Relaxed surfaces of Ni8Pt3PdIr4O32 (Pmm2)

Miller indices refer to the conventional cell with roughly a = 6.2 Å, b = 6.4 Å, c = 12.2 Å. A slab's termination, or an adsorbate's site, needn't be the most stable one. Unless it was free, the lattice is the bulk crystal's, which may come from another functional.

A (010) slab (8 Ir, 16 Ni, 64 O, 2 Pd and 6 Pt atoms, net moment 2.2 μB), relaxed in r2SCAN with the first 48 atoms held:
96
Lattice="6.204 0 0 0 12.1916 0 0 0 26.4983" pbc="T T F"
O 0 1.548 5.933
O 0 7.578 5.929
O 0 10.673 5.916
O 0 4.583 5.957
O 1.975 9.146 6.971
O 4.229 9.146 6.971
O 1.947 12.177 7.037
O 4.257 12.177 7.037
Ir 0 3.036 7.141
O 1.894 3.04 7.111
O 4.31 3.04 7.111
Ir 0 6.129 7.147
O 1.898 6.121 7.138
O 4.306 6.121 7.138
Ni 3.102 7.662 7.243
Pd 0 9.144 7.154
Ni 3.102 10.651 7.223
Pt 0 12.162 7.151
Ni 3.102 1.503 7.25
Ni 3.102 4.581 7.25
O 0 1.529 8.389
O 0 4.57 8.374
O 0 7.612 8.409
O 0 10.66 8.426
O 3.102 10.649 9.149
O 3.102 1.545 9.159
O 3.102 4.553 9.159
O 3.102 7.637 9.157
O 1.191 0.005 10.396
Pt 3.102 0.002 10.396
O 5.013 0.005 10.396
Ni 0 1.524 10.396
Ir 3.102 3.049 10.396
O 1.234 3.051 10.396
O 4.97 3.051 10.396
Ni 0 4.574 10.396
O 1.192 6.09 10.396
Pt 3.102 6.094 10.396
O 5.012 6.09 10.396
Ni 0 7.613 10.396
O 1.238 9.141 10.396
Ir 3.102 9.142 10.396
O 4.966 9.141 10.396
Ni 0 10.674 10.396
O 3.102 1.548 11.644
O 3.102 4.552 11.648
O 3.102 7.633 11.639
O 3.102 10.648 11.633
O 0 7.614 12.349
O 0 10.659 12.339
O 0 1.535 12.363
O 0 4.575 12.365
Ni 3.102 1.513 13.643
Ir 0 3.04 13.596
O 1.858 3.047 13.629
O 4.346 3.047 13.629
Ni 3.102 4.576 13.643
Ir 0 6.127 13.593
O 1.865 6.112 13.625
O 4.339 6.112 13.625
Ni 3.102 7.637 13.646
Pd 0 9.152 13.6
O 1.944 9.156 13.624
O 4.26 9.156 13.624
Ni 3.102 10.654 13.641
Pt 0 12.164 13.601
O 1.92 12.163 13.624
O 4.284 12.163 13.624
O 0 1.526 14.843
O 0 4.579 14.823
O 0 7.615 14.838
O 0 10.662 14.865
O 3.102 1.543 15.635
O 3.102 4.545 15.637
O 3.102 7.641 15.646
O 3.102 10.649 15.651
Ni 0 4.574 16.744
Ni 0 7.619 16.745
Ni 0 1.505 16.756
Ni 0 10.687 16.762
Pt 3.102 0 16.882
O 1.203 3.042 16.884
Ir 3.102 3.043 16.883
O 5.001 3.042 16.884
O 1.159 6.096 16.91
Pt 3.102 6.097 16.894
O 5.045 6.096 16.91
O 1.203 9.149 16.89
Ir 3.102 9.148 16.888
O 5.001 9.149 16.89
O 1.15 0 17.031
O 5.054 0 17.031
O 3.102 1.571 18.096
O 3.102 4.531 18.099
O 3.102 7.658 18.104
O 3.102 10.628 18.102

A (010) slab (8 Ir, 16 Ni, 64 O, 2 Pd and 6 Pt atoms, net moment 2.3 μB), relaxed in r2SCAN with the first 48 atoms held:
96
Lattice="6.204 0 0 0 12.1916 0 0 0 26.4983" pbc="T T F"
O 3.102 1.571 5.91
O 3.102 4.531 5.908
O 3.102 7.658 5.902
O 3.102 10.629 5.904
O 1.15 0.001 6.965
O 5.054 0.001 6.965
Pt 3.102 0 7.125
O 1.202 3.042 7.107
Ir 3.102 3.043 7.125
O 5.002 3.042 7.107
O 1.159 6.097 7.081
Pt 3.102 6.097 7.113
O 5.045 6.097 7.081
O 1.202 9.149 7.105
Ir 3.102 9.148 7.119
O 5.002 9.149 7.105
Ni 0 1.505 7.231
Ni 0 4.574 7.238
Ni 0 7.619 7.239
Ni 0 10.687 7.226
O 3.102 1.544 8.374
O 3.102 4.544 8.372
O 3.102 7.64 8.363
O 3.102 10.649 8.358
O 0 1.528 9.14
O 0 7.613 9.143
O 0 10.663 9.121
O 0 4.577 9.155
Ni 3.102 1.512 10.382
Ir 0 3.042 10.382
O 1.857 3.047 10.382
O 4.347 3.047 10.382
Ni 3.102 4.575 10.382
Ir 0 6.125 10.382
O 1.862 6.111 10.382
O 4.342 6.111 10.382
Ni 3.102 7.637 10.382
Pd 0 9.15 10.382
O 1.941 9.154 10.382
O 4.263 9.154 10.382
Ni 3.102 10.654 10.382
Pt 0 12.165 10.382
O 1.918 12.165 10.382
O 4.286 12.165 10.382
O 0 1.535 11.624
O 0 4.576 11.615
O 0 7.611 11.635
O 0 10.659 11.648
O 3.102 1.541 12.343
O 3.102 4.554 12.336
O 3.102 7.639 12.351
O 3.102 10.647 12.364
O 1.189 0.005 13.611
Pt 3.102 -0.001 13.594
O 5.015 0.005 13.611
Ni 0 1.524 13.622
O 1.232 3.05 13.606
Ir 3.102 3.048 13.577
O 4.972 3.05 13.606
Ni 0 4.571 13.62
O 1.188 6.09 13.605
Pt 3.102 6.095 13.585
O 5.016 6.09 13.605
Ni 0 7.612 13.621
O 1.237 9.141 13.618
Ir 3.102 9.144 13.592
O 4.967 9.141 13.618
Ni 0 10.673 13.627
O 3.102 1.546 14.825
O 3.102 4.552 14.82
O 3.102 7.634 14.83
O 3.102 10.65 14.844
O 0 1.527 15.62
O 0 4.57 15.632
O 0 7.613 15.6
O 0 10.659 15.587
Ni 3.102 1.503 16.736
Ni 3.102 4.58 16.732
Ni 3.102 7.661 16.746
Ni 3.102 10.65 16.773
Ir 0 3.036 16.865
O 1.894 3.04 16.879
O 4.31 3.04 16.879
Ir 0 6.127 16.859
O 1.897 6.12 16.855
O 4.307 6.12 16.855
Pd 0 9.143 16.855
Pt 0 12.162 16.859
O 1.975 9.145 17.027
O 4.229 9.145 17.027
O 1.948 12.177 16.961
O 4.256 12.177 16.961
O 0 4.582 18.048
O 0 1.55 18.074
O 0 7.574 18.078
O 0 10.673 18.093

A (010) slab with OH added as an adsorbate (1 H, 8 Ir, 16 Ni, 65 O, 2 Pd and 6 Pt atoms, net moment 1.5 μB), relaxed in r2SCAN with the first 48 atoms held:
98
Lattice="6.204 0 0 0 12.1916 0 0 0 26.4983" pbc="T T F"
O 3.102 1.571 5.91
O 3.102 4.531 5.908
O 3.102 7.658 5.902
O 3.102 10.629 5.904
O 1.15 0.001 6.965
O 5.054 0.001 6.965
Pt 3.102 0 7.125
O 1.202 3.042 7.107
Ir 3.102 3.043 7.125
O 5.002 3.042 7.107
O 1.159 6.097 7.081
Pt 3.102 6.097 7.113
O 5.045 6.097 7.081
O 1.202 9.149 7.105
Ir 3.102 9.148 7.119
O 5.002 9.149 7.105
Ni 0 1.505 7.231
Ni 0 4.574 7.238
Ni 0 7.619 7.239
Ni 0 10.687 7.226
O 3.102 1.544 8.374
O 3.102 4.544 8.372
O 3.102 7.64 8.363
O 3.102 10.649 8.358
O 0 1.528 9.14
O 0 7.613 9.143
O 0 10.663 9.121
O 0 4.577 9.155
Ni 3.102 1.512 10.382
Ir 0 3.042 10.382
O 1.857 3.047 10.382
O 4.347 3.047 10.382
Ni 3.102 4.575 10.382
Ir 0 6.125 10.382
O 1.862 6.111 10.382
O 4.342 6.111 10.382
Ni 3.102 7.637 10.382
Pd 0 9.15 10.382
O 1.941 9.154 10.382
O 4.263 9.154 10.382
Ni 3.102 10.654 10.382
Pt 0 12.165 10.382
O 1.918 12.165 10.382
O 4.286 12.165 10.382
O 0 1.535 11.624
O 0 4.576 11.615
O 0 7.611 11.635
O 0 10.659 11.648
O 3.107 1.541 12.347
O 3.107 4.554 12.34
O 3.105 7.64 12.353
O 3.105 10.647 12.364
O 1.19 0.002 13.61
O 5.017 0.002 13.618
Ni 0.003 1.52 13.614
O 1.236 3.048 13.606
Ir 3.105 3.047 13.581
O 4.975 3.048 13.613
Ni 0.003 4.575 13.616
O 1.188 6.094 13.601
Pt 3.103 6.098 13.587
O 5.018 6.096 13.612
Ni 0.002 7.62 13.614
O 1.236 9.146 13.616
Ir 3.102 9.145 13.592
O 4.967 9.145 13.628
Ni 0.001 10.674 13.645
Pt 3.103 12.19 13.595
O 3.103 1.542 14.834
O 3.101 4.554 14.82
O 3.09 7.638 14.834
O 3.094 10.652 14.843
O 0.023 1.527 15.612
O 0.019 4.572 15.62
O 0.021 7.622 15.602
O 0.016 10.665 15.624
Ni 3.128 1.495 16.746
Ni 3.119 4.572 16.727
O 4.322 6.108 16.842
Ni 3.105 7.653 16.754
Ni 3.128 10.659 16.756
Pt 0.031 0.005 16.869
Ir 0.022 3.041 16.857
O 1.915 3.039 16.875
O 4.33 3.037 16.864
Ir 0.012 6.111 16.855
O 1.906 6.109 16.867
Pd 6.196 9.106 16.864
O 4.231 9.134 16.996
O 1.977 12.177 17.014
O 4.284 12.177 16.999
O 1.97 9.16 17.099
O 0.006 4.577 18.042
O 0.021 1.564 18.081
O 6.201 7.557 18.086
O 6.115 10.643 18.23
H 1.58 9.963 18.757
O 0.939 10.567 19.196

A (010) slab with OH added as an adsorbate (1 H, 8 Ir, 16 Ni, 65 O, 2 Pd and 6 Pt atoms, net moment 1.1 μB), relaxed in r2SCAN with the first 48 atoms held:
98
Lattice="6.204 0 0 0 12.1916 0 0 0 26.4983" pbc="T T F"
O 0 1.548 5.933
O 0 7.578 5.929
O 0 10.673 5.916
O 0 4.583 5.957
O 1.975 9.146 6.971
O 4.229 9.146 6.971
O 1.947 12.177 7.037
O 4.257 12.177 7.037
Ir 0 3.036 7.141
O 1.894 3.04 7.111
O 4.31 3.04 7.111
Ir 0 6.129 7.147
O 1.898 6.121 7.138
O 4.306 6.121 7.138
Ni 3.102 7.662 7.243
Pd 0 9.144 7.154
Ni 3.102 10.651 7.223
Pt 0 12.162 7.151
Ni 3.102 1.503 7.25
Ni 3.102 4.581 7.25
O 0 1.529 8.389
O 0 4.57 8.374
O 0 7.612 8.409
O 0 10.66 8.426
O 3.102 10.649 9.149
O 3.102 1.545 9.159
O 3.102 4.553 9.159
O 3.102 7.637 9.157
O 1.191 0.005 10.396
Pt 3.102 0.002 10.396
O 5.013 0.005 10.396
Ni 0 1.524 10.396
Ir 3.102 3.049 10.396
O 1.234 3.051 10.396
O 4.97 3.051 10.396
Ni 0 4.574 10.396
O 1.192 6.09 10.396
Pt 3.102 6.094 10.396
O 5.012 6.09 10.396
Ni 0 7.613 10.396
O 1.238 9.141 10.396
Ir 3.102 9.142 10.396
O 4.966 9.141 10.396
Ni 0 10.674 10.396
O 3.102 1.548 11.644
O 3.102 4.552 11.648
O 3.102 7.633 11.639
O 3.102 10.648 11.633
O 6.201 7.601 12.349
O 6.201 10.658 12.326
O 6.201 1.549 12.365
O 6.201 4.574 12.387
Ni 3.098 1.51 13.639
O 1.854 3.048 13.637
O 4.344 3.047 13.64
Ir 6.201 3.042 13.619
Ni 3.099 4.577 13.638
O 1.861 6.114 13.629
O 4.336 6.113 13.631
Ir 6.2 6.126 13.611
Ni 3.099 7.637 13.643
O 1.941 9.156 13.614
O 4.256 9.156 13.616
Pd 6.201 9.153 13.586
Ni 3.099 10.653 13.635
O 1.917 12.159 13.61
O 4.281 12.159 13.613
Pt 6.201 12.162 13.587
O 6.201 1.506 14.833
O 6.2 7.632 14.829
O 6.201 4.587 14.875
O 6.201 10.661 14.851
O 3.091 1.52 15.616
O 3.095 4.551 15.618
O 3.096 7.642 15.637
O 3.096 10.645 15.646
Ni 6.197 1.497 16.734
Ni 6.199 7.63 16.717
O 1.206 3.024 16.774
O 4.981 3.02 16.767
Ni 6.196 4.577 16.795
Ni 6.198 10.686 16.752
Ir 3.095 3.043 16.858
O 1.146 6.119 16.878
Pt 3.094 6.092 16.875
O 5.046 6.117 16.886
O 1.197 9.148 16.884
Ir 3.097 9.144 16.883
O 4.997 9.148 16.882
Pt 3.095 12.188 16.875
O 1.146 12.189 17.025
O 5.045 12.189 17.023
O 3.095 1.586 18.078
O 3.101 4.52 18.071
O 3.098 7.652 18.094
O 3.097 10.624 18.1
O 6.184 4.423 18.571
H 6.033 5.308 18.931

A (010) slab with OH added as an adsorbate (1 H, 8 Ir, 16 Ni, 65 O, 2 Pd and 6 Pt atoms, net moment 3.3 μB), relaxed in r2SCAN with the first 48 atoms held:
98
Lattice="6.204 0 0 0 12.1916 0 0 0 26.4983" pbc="T T F"
O 3.102 1.571 5.91
O 3.102 4.531 5.908
O 3.102 7.658 5.902
O 3.102 10.629 5.904
O 1.15 0.001 6.965
O 5.054 0.001 6.965
Pt 3.102 0 7.125
O 1.202 3.042 7.107
Ir 3.102 3.043 7.125
O 5.002 3.042 7.107
O 1.159 6.097 7.081
Pt 3.102 6.097 7.113
O 5.045 6.097 7.081
O 1.202 9.149 7.105
Ir 3.102 9.148 7.119
O 5.002 9.149 7.105
Ni 0 1.505 7.231
Ni 0 4.574 7.238
Ni 0 7.619 7.239
Ni 0 10.687 7.226
O 3.102 1.544 8.374
O 3.102 4.544 8.372
O 3.102 7.64 8.363
O 3.102 10.649 8.358
O 0 1.528 9.14
O 0 7.613 9.143
O 0 10.663 9.121
O 0 4.577 9.155
Ni 3.102 1.512 10.382
Ir 0 3.042 10.382
O 1.857 3.047 10.382
O 4.347 3.047 10.382
Ni 3.102 4.575 10.382
Ir 0 6.125 10.382
O 1.862 6.111 10.382
O 4.342 6.111 10.382
Ni 3.102 7.637 10.382
Pd 0 9.15 10.382
O 1.941 9.154 10.382
O 4.263 9.154 10.382
Ni 3.102 10.654 10.382
Pt 0 12.165 10.382
O 1.918 12.165 10.382
O 4.286 12.165 10.382
O 0 1.535 11.624
O 0 4.576 11.615
O 0 7.611 11.635
O 0 10.659 11.648
O 3.1 1.551 12.343
O 3.1 4.555 12.353
O 3.099 7.628 12.351
O 3.099 10.647 12.352
O 1.188 0.002 13.602
O 5.014 0.002 13.598
Ni 6.203 1.521 13.617
O 1.233 3.05 13.615
Ir 3.101 3.047 13.593
O 4.97 3.049 13.608
Ni 6.202 4.573 13.614
O 1.187 6.091 13.611
Pt 3.101 6.095 13.601
O 5.014 6.092 13.606
Ni 6.202 7.614 13.614
O 1.236 9.142 13.608
Ir 3.101 9.145 13.581
O 4.965 9.143 13.603
Ni 6.203 10.673 13.622
Pt 3.101 12.189 13.582
O 3.105 1.531 14.815
O 3.104 7.648 14.822
O 3.101 10.65 14.833
O 3.11 4.554 14.86
O 6.187 1.508 15.605
O 6.184 4.573 15.608
O 6.19 7.628 15.584
O 6.193 10.657 15.583
Ni 3.089 1.497 16.717
Ni 3.09 7.665 16.729
O 1.862 3.027 16.766
O 4.304 3.029 16.793
Ir 6.178 3.034 16.843
Ni 3.062 4.58 16.766
O 1.871 6.128 16.765
O 4.298 6.131 16.788
Ir 6.176 6.125 16.834
Pd 6.196 9.141 16.849
Ni 3.094 10.649 16.767
Pt 6.194 12.159 16.855
O 1.965 9.147 17.022
O 4.221 9.145 17.024
O 1.937 12.174 16.954
O 4.247 12.175 16.96
O 0.037 4.579 18.025
O 6.194 1.564 18.061
O 6.199 7.558 18.062
O 6.195 10.672 18.092
O 3.041 4.562 18.56
H 2.111 4.628 18.835

A (010) slab with O2H added as an adsorbate (1 H, 8 Ir, 16 Ni, 66 O, 2 Pd and 6 Pt atoms, net moment 0.7 μB), relaxed in r2SCAN with the first 48 atoms held:
99
Lattice="6.204 0 0 0 12.1916 0 0 0 26.4983" pbc="T T F"
O 0 1.548 5.933
O 0 7.578 5.929
O 0 10.673 5.916
O 0 4.583 5.957
O 1.975 9.146 6.971
O 4.229 9.146 6.971
O 1.947 12.177 7.037
O 4.257 12.177 7.037
Ir 0 3.036 7.141
O 1.894 3.04 7.111
O 4.31 3.04 7.111
Ir 0 6.129 7.147
O 1.898 6.121 7.138
O 4.306 6.121 7.138
Ni 3.102 7.662 7.243
Pd 0 9.144 7.154
Ni 3.102 10.651 7.223
Pt 0 12.162 7.151
Ni 3.102 1.503 7.25
Ni 3.102 4.581 7.25
O 0 1.529 8.389
O 0 4.57 8.374
O 0 7.612 8.409
O 0 10.66 8.426
O 3.102 10.649 9.149
O 3.102 1.545 9.159
O 3.102 4.553 9.159
O 3.102 7.637 9.157
O 1.191 0.005 10.396
Pt 3.102 0.002 10.396
O 5.013 0.005 10.396
Ni 0 1.524 10.396
Ir 3.102 3.049 10.396
O 1.234 3.051 10.396
O 4.97 3.051 10.396
Ni 0 4.574 10.396
O 1.192 6.09 10.396
Pt 3.102 6.094 10.396
O 5.012 6.09 10.396
Ni 0 7.613 10.396
O 1.238 9.141 10.396
Ir 3.102 9.142 10.396
O 4.966 9.141 10.396
Ni 0 10.674 10.396
O 3.102 1.548 11.644
O 3.102 4.552 11.648
O 3.102 7.633 11.639
O 3.102 10.648 11.633
O 0.012 10.659 12.333
O 0.009 1.55 12.369
O 0.009 4.575 12.388
O 0.01 7.599 12.355
Ni 3.109 1.514 13.623
Ir 0.005 3.047 13.623
O 1.862 3.051 13.647
O 4.352 3.051 13.632
Ni 3.109 4.575 13.65
Ir 0.005 6.121 13.618
O 1.869 6.106 13.64
O 4.346 6.105 13.625
Ni 3.109 7.629 13.626
Pd 0.006 9.149 13.593
O 1.95 9.151 13.626
O 4.266 9.152 13.606
Ni 3.109 10.651 13.625
Pt 0.006 12.165 13.595
O 1.926 12.161 13.621
O 4.29 12.162 13.605
O 6.202 1.52 14.846
O 6.199 7.618 14.848
O 6.202 4.588 14.887
O 6.198 10.66 14.853
O 3.138 1.521 15.6
O 3.131 4.538 15.639
O 3.136 7.627 15.617
O 3.133 10.636 15.621
Ni 0.023 1.502 16.747
Ni 0.018 7.608 16.738
Ni 0.026 10.679 16.743
Ir 3.122 2.992 16.844
Ni 0.029 4.576 16.846
O 1.233 3.021 16.861
O 5.018 3.032 16.92
Pt 3.122 6.127 16.856
O 1.226 9.14 16.866
Ir 3.126 9.145 16.86
O 5.026 9.139 16.889
Pt 3.13 12.17 16.855
O 1.172 6.132 16.974
O 5.073 6.115 17.046
O 1.175 12.181 16.998
O 5.081 12.18 17.023
O 3.116 1.539 18.071
O 3.117 7.675 18.08
O 3.116 10.619 18.073
O 3.044 4.569 18.173
O 0.224 4.471 18.807
H 3.816 4.605 18.767
O 5.48 4.764 19.538

A (010) slab with O2H added as an adsorbate (1 H, 8 Ir, 16 Ni, 66 O, 2 Pd and 6 Pt atoms, net moment 1.6 μB), relaxed in r2SCAN with the first 48 atoms held:
99
Lattice="6.204 0 0 0 12.1916 0 0 0 26.4983" pbc="T T F"
O 3.102 1.571 5.91
O 3.102 4.531 5.908
O 3.102 7.658 5.902
O 3.102 10.629 5.904
O 1.15 0.001 6.965
O 5.054 0.001 6.965
Pt 3.102 0 7.125
O 1.202 3.042 7.107
Ir 3.102 3.043 7.125
O 5.002 3.042 7.107
O 1.159 6.097 7.081
Pt 3.102 6.097 7.113
O 5.045 6.097 7.081
O 1.202 9.149 7.105
Ir 3.102 9.148 7.119
O 5.002 9.149 7.105
Ni 0 1.505 7.231
Ni 0 4.574 7.238
Ni 0 7.619 7.239
Ni 0 10.687 7.226
O 3.102 1.544 8.374
O 3.102 4.544 8.372
O 3.102 7.64 8.363
O 3.102 10.649 8.358
O 0 1.528 9.14
O 0 7.613 9.143
O 0 10.663 9.121
O 0 4.577 9.155
Ni 3.102 1.512 10.382
Ir 0 3.042 10.382
O 1.857 3.047 10.382
O 4.347 3.047 10.382
Ni 3.102 4.575 10.382
Ir 0 6.125 10.382
O 1.862 6.111 10.382
O 4.342 6.111 10.382
Ni 3.102 7.637 10.382
Pd 0 9.15 10.382
O 1.941 9.154 10.382
O 4.263 9.154 10.382
Ni 3.102 10.654 10.382
Pt 0 12.165 10.382
O 1.918 12.165 10.382
O 4.286 12.165 10.382
O 0 1.535 11.624
O 0 4.576 11.615
O 0 7.611 11.635
O 0 10.659 11.648
O 3.103 1.54 12.346
O 3.102 4.554 12.339
O 3.104 7.64 12.354
O 3.103 10.647 12.366
O 1.189 0.002 13.614
O 5.017 0.001 13.614
Ni 0 1.521 13.611
O 1.233 3.049 13.607
Ir 3.102 3.047 13.58
O 4.971 3.049 13.607
Ni 0 4.574 13.616
O 1.187 6.095 13.61
Pt 3.102 6.097 13.587
O 5.017 6.095 13.609
Ni 0 7.621 13.615
O 1.238 9.143 13.62
Ir 3.103 9.145 13.595
O 4.968 9.144 13.621
Ni 0.002 10.672 13.641
Pt 3.103 12.189 13.598
O 3.103 1.544 14.832
O 3.101 4.552 14.821
O 3.104 7.635 14.833
O 3.104 10.651 14.848
O 6.202 1.535 15.606
O 6.202 4.57 15.624
O 6.199 7.627 15.612
O 0.012 10.656 15.616
Ni 3.108 1.493 16.742
Ni 3.096 4.571 16.728
Pt 0.014 0.003 16.847
Ni 3.1 7.651 16.751
Ni 3.106 10.642 16.774
O 1.891 3.033 16.884
O 4.305 3.039 16.879
Ir 6.2 3.044 16.858
O 1.892 6.112 16.858
O 4.304 6.11 16.86
Ir 6.199 6.112 16.86
Pd 6.2 9.103 16.877
O 1.974 9.127 17.025
O 4.229 9.131 17.038
O 1.961 12.181 16.996
O 4.267 12.174 16.992
O 0.001 4.579 18.046
O 6.184 1.545 18.089
O 6.201 7.554 18.092
O 0.133 10.678 18.208
O 5.279 10.777 19.203
H 5.628 0.351 19.711
O 5.764 11.675 20.147
